Relaxed structures: amorphous Sb41Ge5Te54

A learned potential made each cell by melting and quenching, and DFT then relaxed it at 0 K.

A cell of the glass, with its volume free (Ge5Sb40Te53), relaxed in r2SCAN+rVV10:
98
Lattice="15.0895 0 0 0 15.0895 0 0 0 15.0895" pbc="T T T"
Te 7.167 12.814 0.035
Sb 15.039 1.502 0.231
Sb 7.939 6.163 0.221
Sb 6.666 9.342 0.191
Te 13.378 10.064 0.257
Sb 2.125 10.069 0.509
Te 4.173 0.576 0.583
Sb 6.623 2.028 0.631
Sb 12.308 2.61 0.646
Te 13.152 5.398 0.588
Sb 11.441 12.424 0.707
Te 10.296 0.055 1.076
Te 1.147 3.858 1.376
Sb 11.505 8.259 1.483
Te 5.094 4.778 1.805
Te 3.679 11.943 1.985
Te 9.602 10.342 2.249
Te 1.683 7.982 2.453
Sb 3.117 2.233 2.694
Ge 4.122 7.03 2.727
Te 9.26 6.194 2.914
Te 6.102 8.731 2.929
Sb 0.542 12.586 3.02
Te 0.879 0.356 3.234
Te 12.197 2.406 3.445
Sb 6.522 0.022 3.543
Sb 9.577 3.458 3.681
Te 12.954 13.48 3.82
Ge 4 10.269 4.094
Te 12.977 9.248 4.281
Te 9.091 14.845 4.626
Te 13.798 5.503 4.801
Sb 6.401 2.564 4.927
Sb 10.853 11.104 4.9
Ge 4.192 6.473 5.144
Te 6.177 11.507 5.135
Te 2.484 4.504 5.224
Sb 11.332 6.989 5.516
Sb 4.821 13.903 5.593
Te 1.324 11.756 5.652
Ge 0.781 6.621 5.964
Te 9.121 9.071 6.021
Te 6.609 6.031 6.052
Te 9.96 4.241 6.408
Te 4.097 2.19 6.487
Sb 13.851 13.887 6.489
Sb 12.793 2.809 6.766
Te 3.286 8.334 6.836
Sb 14.471 9.752 6.798
Sb 8.344 1.478 6.858
Te 0.431 1.634 6.928
Te 11.512 0.271 7.322
Sb 5.98 8.946 7.622
Te 12.465 11.588 7.665
Te 6.662 14.305 7.69
Te 12.324 7.585 8.155
Sb 5.131 5.013 8.325
Te 0.454 5.631 8.405
Sb 10.075 9.162 8.927
Te 4.617 11.224 8.996
Sb 4.951 1.048 9.338
Te 7.037 3.154 9.284
Te 2.269 14.183 9.408
Te 12.823 3.857 9.468
Sb 0.565 1.457 9.734
Te 8.929 6.664 9.705
Sb 2.355 7.166 9.752
Te 0.9 9.657 9.887
Sb 6.16 7.198 9.985
Sb 7.139 12.187 10.179
Te 13.358 14.309 10.243
Te 2.989 3.259 10.326
Te 10.727 2.448 10.547
Sb 13.822 8.103 11.154
Te 11.822 9.952 11.443
Sb 4.191 9.733 11.515
Te 9.902 13.18 11.656
Sb 5.818 14.348 11.676
Sb 8.363 0.495 11.991
Te 7.019 9.933 11.998
Sb 14.514 12.403 12.046
Te 1.227 5.858 12.182
Sb 1.842 13.984 12.2
Sb 12.22 0.768 12.38
Te 14.268 2.694 12.749
Sb 6.155 2.771 12.923
Te 5.788 5.531 12.877
Sb 3.285 2.322 13.128
Te 3.532 11.974 13.2
Sb 11.663 5.597 13.296
Te 15.014 8.074 13.731
Te 9.454 3.983 13.944
Sb 9.376 11.556 13.927
Te 10 7.866 14.102
Sb 3.226 5.023 14.35
Te 4.175 8.363 14.468
Te 13.842 13.673 14.469
Ge 8.187 0.085 14.681

A cell of the glass, with its volume free (Ge5Sb42Te55), relaxed in r2SCAN+rVV10:
102
Lattice="15.2012 0 0 0 15.2012 0 0 0 15.2012" pbc="T T T"
Te 10.541 9.858 0.078
Sb 8.578 4.541 0.243
Te 4.979 3.23 0.264
Sb 7.588 13.394 0.353
Sb 11.923 1.195 0.697
Sb 0.984 2.09 0.678
Te 2.19 8.873 1.089
Te 13.706 3.4 1.395
Sb 3.797 5.532 1.432
Te 14.906 12.255 1.458
Te 2.565 14.66 1.566
Te 7.846 0.76 1.692
Te 13.425 7.503 2.016
Sb 12.151 12.411 2.035
Te 5.391 10.189 2.301
Sb 4.594 1.453 2.446
Te 10.182 3.788 2.448
Te 6.941 6.527 2.408
Sb 7.985 9.09 2.731
Sb 15.107 5.508 3.175
Sb 0.238 10.029 3.172
Te 2.177 2.856 3.263
Sb 12.014 15.068 3.312
Te 8.818 12.334 3.413
Sb 5.957 12.66 3.536
Ge 9.318 14.939 3.615
Te 6.562 3.197 4.317
Ge 8.701 5.301 4.268
Te 12.714 10.89 4.39
Te 0.136 14.462 4.413
Te 10.53 7.541 4.68
Sb 4.741 5.344 4.803
Te 1.79 7.23 4.798
Te 2.149 11.576 4.772
Sb 12.087 2.797 5.151
Sb 3.953 9.442 5.307
Te 3.975 0.089 5.522
Te 14.053 4.844 5.685
Sb 8.296 9.163 5.682
Sb 13.197 13.277 5.969
Te 8.778 0.47 6.068
Te 5.911 11.502 6.152
Sb 0.706 1.255 6.384
Te 6.589 6.914 6.42
Te 9.925 3.97 6.7
Sb 6.004 1.714 6.812
Te 3.796 3.998 7.204
Te 13.925 9.102 7.171
Te 10.39 11.647 7.222
Te 13.105 1.189 7.262
Sb 11.339 6.415 7.277
Sb 1.03 7.363 7.513
Sb 3.529 13.358 7.61
Sb 15.08 11.788 7.737
Te 3.202 9.076 8.093
Sb 8.036 12.993 8.147
Te 1.123 14.713 8.606
Te 9.401 7.803 8.783
Sb 10.729 2.076 9.229
Sb 5.01 6.016 9.159
Te 5.309 14.893 9.19
Te 0.448 3.235 9.314
Sb 11.53 9.889 9.305
Te 7.478 4.521 9.354
Te 6.799 10.681 9.4
Ge 2.895 2.068 9.768
Te 8.024 1.427 10.034
Te 13.558 12.171 10.14
Sb 11.518 4.649 10.465
Sb 14.293 5.948 10.58
Te 8.977 14.01 10.672
Ge 15.049 9.962 10.862
Te 3.16 11.88 10.94
Te 4.194 4.127 11.293
Te 6.221 7.876 11.302
Sb 6.072 12.694 11.346
Te 12.049 0.743 11.358
Te 9.643 10.867 11.442
Te 1.997 7.678 11.481
Sb 14.961 1.833 11.725
Te 13.023 8.317 11.728
Sb 9.902 6.664 11.799
Sb 7.383 5.276 12.084
Te 2.73 1.203 12.401
Sb 1.665 13.686 12.645
Sb 11.532 3.193 13.028
Sb 14.369 4.415 13.003
Ge 3.088 5.851 13.003
Sb 2.929 9.816 13.254
Te 8.703 2.499 13.394
Sb 8.451 8.974 13.354
Te 0.277 10.824 13.397
Sb 11.547 11.696 13.455
Te 6.423 10.906 13.759
Te 5.73 14.899 13.848
Te 10.107 14.005 14.326
Te 10.904 5.877 14.397
Te 5.041 6.883 14.419
Te 14.143 15.193 14.636
Sb 3.671 13.119 14.694
Sb 1.409 5.046 14.972
Sb 15.195 7.683 14.964

A cell of the glass, with its volume free (Ge5Sb40Te53), relaxed in r2SCAN+rVV10:
98
Lattice="15.1376 0 0 0 15.1376 0 0 0 15.1376" pbc="T T T"
Te 5.337 0.831 0.119
Te 9.197 0.99 0.169
Te 4.458 8.471 0.184
Sb 2.927 4.292 0.36
Sb 10.453 10.846 0.5
Te 8.663 7.947 0.611
Te 0.415 6.984 0.83
Te 3.196 12.293 0.845
Sb 14.715 9.772 0.851
Sb 11.772 13.392 0.944
Te 11.276 4.499 1.213
Te 14.556 13.127 1.345
Sb 5.804 13.054 1.52
Sb 12.118 8.825 1.735
Te 0.555 1.636 1.766
Ge 4.938 2.617 2.168
Te 4.164 5.894 2.631
Ge 1.918 7.139 3.098
Te 11.662 1.301 3.249
Te 9.141 11.969 3.255
Te 7.432 2.455 3.433
Te 13.795 5.318 3.404
Ge 6.586 11.332 3.364
Te 6.573 8.702 3.479
Te 2.157 9.709 3.644
Sb 14.318 15.035 3.583
Sb 1.454 3.321 3.82
Sb 9.59 9.007 3.755
Te 3.615 1.171 4.163
Te 9.97 5.997 4.182
Sb 7.183 4.829 4.946
Sb 14.714 9.35 4.882
Te 12.287 12.685 4.864
Sb 12.311 3.563 5.213
Sb 0.421 6.557 5.276
Te 5.369 12.589 5.311
Te 1.23 13.274 5.404
Ge 11.025 14.977 5.375
Ge 5.897 1.445 5.774
Sb 4.763 7.965 5.783
Te 8.545 14.411 5.832
Te 14.856 2.334 5.875
Te 10.652 9.54 6.354
Sb 3.683 10.56 6.475
Te 4.836 3.839 6.67
Sb 10.06 6.768 6.942
Sb 2.041 0.359 6.989
Te 8.681 3.68 7.129
Sb 13.979 13.027 7.102
Te 12.023 1.083 7.458
Te 12.751 5.704 7.459
Sb 0.217 10.504 7.527
Sb 7.684 10.502 7.567
Te 6.917 7.736 7.69
Te 2.471 7.577 7.774
Te 4.566 14.925 8.103
Sb 9.425 14.9 8.629
Te 2.229 3.558 8.817
Te 5.065 11.016 8.94
Sb 6.515 4.318 8.978
Te 11.253 12.752 9.084
Te 13.462 9.459 9.32
Sb 11.248 4.351 9.473
Te 0.717 14.89 9.503
Sb 4.415 8.314 9.861
Sb 9.12 10.967 10.094
Sb 0.188 7.451 10.19
Te 7.517 13.264 10.175
Sb 3.534 1.354 10.303
Te 10.243 6.805 10.386
Te 6.446 1.975 10.535
Sb 2.102 12.679 10.74
Sb 12.978 1.105 11.204
Te 10.098 1.409 11.234
Te 13.409 3.915 11.257
Sb 1.795 4.732 11.272
Te 2.102 9.264 11.414
Te 4.518 5.668 11.674
Te 6.809 9.326 11.748
Te 4.245 14.01 12.175
Te 8.847 5.264 12.433
Te 13.837 7.085 12.622
Te 11.469 10.452 12.89
Te 0.491 12.969 13.044
Sb 9.192 14.447 12.998
Te 1.739 2.551 13.06
Sb 14.272 9.891 13.054
Sb 12.012 13.472 13.21
Sb 4.775 10.613 13.367
Sb 4.976 3.259 13.642
Sb 6.867 6.894 13.772
Sb 2.613 6.804 13.915
Te 13.214 1.074 14.041
Sb 10.904 2.849 14.066
Sb 2.628 14.7 14.454
Te 7.087 11.687 14.554
Sb 11.111 6.9 14.809
Te 7.225 4.292 15.05

A cell of the glass, with its volume free (Ge5Sb40Te53), relaxed in r2SCAN+rVV10:
98
Lattice="15.1357 0 0 0 15.1357 0 0 0 15.1357" pbc="T T T"
Te 3.111 12.953 0
Te 3.653 5.393 0.292
Sb 9.354 6.959 0.304
Te 13.978 10.252 0.255
Te 9.532 10.723 0.28
Te 14.199 3.55 0.419
Te 6.73 7.991 0.508
Sb 5.209 11.013 0.834
Sb 5.097 1.032 1.012
Sb 7.748 1.915 1.672
Sb 2.015 3.596 1.75
Te 11.393 1.171 1.979
Sb 0.077 7.521 2.04
Sb 3.032 9.549 2.148
Te 9.393 5.18 2.501
Te 11.189 8.509 2.452
Sb 12.729 6.031 2.595
Ge 14.135 11.359 2.591
Sb 6.574 4.38 2.681
Ge 13.069 3.041 2.843
Te 11.795 12.507 2.765
Te 5.5 13.235 2.999
Te 0.999 12.902 3.123
Te 4.074 2.396 3.303
Sb 4.295 7.197 3.31
Sb 8.22 12.662 3.513
Te 7.482 9.682 3.66
Te 14.888 1.256 3.772
Te 1.676 5.887 3.818
Te 7.702 0.656 4.2
Te 14.486 9.276 4.16
Sb 9.787 7.404 4.663
Sb 2.381 10.761 4.716
Sb 9.478 2.742 5.005
Te 7.151 4.299 5.438
Te 12.255 5.899 5.392
Sb 12.288 14.42 5.531
Te 4.234 12.804 5.646
Te 4.455 8.567 5.806
Te 14.216 12.248 6.023
Ge 7.948 10.296 6.131
Sb 15.078 2.597 6.215
Te 10.61 10.016 6.235
Sb 7.671 12.986 6.381
Te 2.181 0.986 6.982
Te 3.466 4.771 7.034
Sb 2.195 7.298 7.221
Sb 13.233 8.343 7.417
Te 10.268 13.672 7.458
Te 13.077 1.14 7.616
Sb 9.726 1.975 7.848
Te 7.308 8.486 7.897
Te 10.162 4.839 8.016
Te 6.9 1.65 8.319
Te 2.793 12.324 8.316
Sb 0.628 14.155 8.335
Te 13.648 11.101 8.558
Ge 4.792 14.276 8.732
Te 14.841 6.506 8.987
Sb 9.589 9.793 8.989
Sb 3.22 3.066 9.321
Sb 11.413 7.643 9.548
Te 3.274 8.58 9.491
Te 6.464 12.378 9.871
Te 0.469 2.585 10.194
Te 6.703 5.03 10.194
Sb 0.609 8.929 10.449
Sb 9.511 5.024 10.766
Ge 7.088 2.346 10.946
Te 3.912 0.261 11.088
Te 9.911 2.263 11.173
Te 12.886 14.5 11.202
Sb 0.924 14.938 11.164
Te 3.2 5.151 11.321
Sb 7.884 14.343 11.293
Te 12.447 9.431 11.557
Te 1.26 11.793 11.755
Te 9.941 12.457 11.88
Te 12.701 5.091 12.024
Te 8.706 8.329 11.973
Sb 4.288 12.696 12.477
Sb 1.045 3.969 12.638
Sb 6.437 6.749 12.764
Te 0.933 7.608 13.02
Sb 7.902 10.863 13.132
Sb 13.419 1.31 13.286
Te 4.484 9.717 13.317
Sb 13.241 7.476 13.458
Sb 13.3 12.523 13.471
Te 6.638 13.952 13.832
Te 7.98 4.689 13.991
Sb 4.851 3.16 14.086
Te 2.326 1.842 14.186
Sb 1.76 10.429 14.238
Sb 10.723 1.718 14.414
Sb 11.675 4.48 14.628
Te 14.574 14.532 15.026
Sb 10.933 13.146 15.115

A cell of the glass, with its volume free (Ge5Sb42Te55), relaxed in r2SCAN+rVV10:
102
Lattice="15.1916 0 0 0 15.1916 0 0 0 15.1916" pbc="T T T"
Te 14.26 2.997 0.255
Te 8.917 9.563 0.333
Te 9.945 2.342 0.492
Te 6.478 15.05 0.476
Sb 6.793 12.182 0.834
Sb 2.616 4.053 0.932
Sb 0.307 8.284 1.006
Ge 9.007 0.02 1.338
Sb 7.017 7.73 1.284
Te 13.485 12.386 1.339
Te 5.291 3.158 1.476
Te 4.245 11.172 1.47
Ge 0.684 0.282 1.615
Sb 11.409 7.904 1.899
Te 13.172 0.07 2.118
Sb 4.006 0.706 2.313
Te 13.81 6.275 2.3
Te 3.21 6.617 2.293
Sb 11.53 3.894 2.428
Sb 10.65 11.797 2.431
Te 1.7 2.38 3.142
Te 1.002 9.789 3.355
Te 9.807 5.993 3.453
Te 7.804 12.136 3.529
Sb 5.909 5.237 3.574
Te 1.518 13.763 3.566
Sb 14.187 11.65 4.051
Sb 8.597 14.878 4.071
Te 7.913 3.198 4.309
Te 11.848 9.783 4.286
Sb 4.139 9.009 4.463
Te 11.135 13.689 4.54
Te 11.934 2.391 4.691
Te 5.075 0.028 4.822
Te 6.796 7.947 5.032
Sb 14.05 7.288 5.174
Te 0.97 5.435 5.435
Te 4.489 11.576 5.607
Te 4.3 4.178 5.727
Ge 6.075 2.231 5.878
Sb 11.899 5.501 6.16
Sb 14.839 3.043 6.447
Sb 1.541 14.457 6.443
Te 13.99 15.057 6.789
Sb 3.077 7.979 7.021
Te 0.697 11.613 7.035
Te 8.939 14.632 7.192
Te 10.366 7.577 7.281
Te 9.386 3.412 7.516
Te 11.79 11.659 7.549
Te 2.071 2.207 7.572
Sb 5.851 7.179 7.591
Te 7.882 11.504 7.68
Te 14.65 8.333 7.954
Sb 3.277 10.723 7.988
Te 4.797 14.529 8.187
Sb 7.078 1.262 8.291
Sb 13.44 4.611 8.472
Sb 12.154 9.083 9.038
Sb 13.948 13.014 8.982
Sb 11.543 2.503 9.12
Te 7.177 9.147 9.161
Ge 9.914 12.826 9.357
Sb 5.853 12.282 9.542
Sb 8.572 5.285 9.652
Te 2.313 5.441 9.804
Sb 6.032 3.867 10.07
Te 3.271 1.518 10.472
Te 11.94 14.462 10.786
Sb 4.773 6.385 10.932
Sb 0.387 7.372 10.922
Te 12.183 6.673 11.016
Te 14.209 10.647 10.951
Sb 0.578 14.891 10.997
Te 2.548 12.874 11.051
Te 7.556 13.869 11.177
Te 14.661 2.743 11.278
Te 10.04 10.65 11.264
Sb 10.419 3.911 11.424
Te 2.677 9.02 11.405
Te 8.949 1.539 12.104
Sb 2.054 3.439 12.23
Te 8.062 7.243 12.28
Sb 12.503 12.288 12.552
Sb 4.818 0.369 12.692
Sb 6.522 2.833 12.724
Te 5.578 10.173 12.829
Sb 10.727 8.088 13.035
Sb 1.702 11.143 13.094
Sb 8.096 11.719 13.113
Sb 13.414 4.57 13.172
Te 0.496 6.197 13.603
Te 14.81 14.015 13.564
Te 4.63 5.708 13.684
Ge 4.125 12.173 13.997
Te 2.612 1.276 14.254
Sb 7.77 5.601 14.548
Sb 12.563 0.827 14.618
Te 10.72 5.869 14.887
Te 10.27 13.521 14.939
Te 13.28 9.628 15.031
Sb 4.473 8.4 15.173
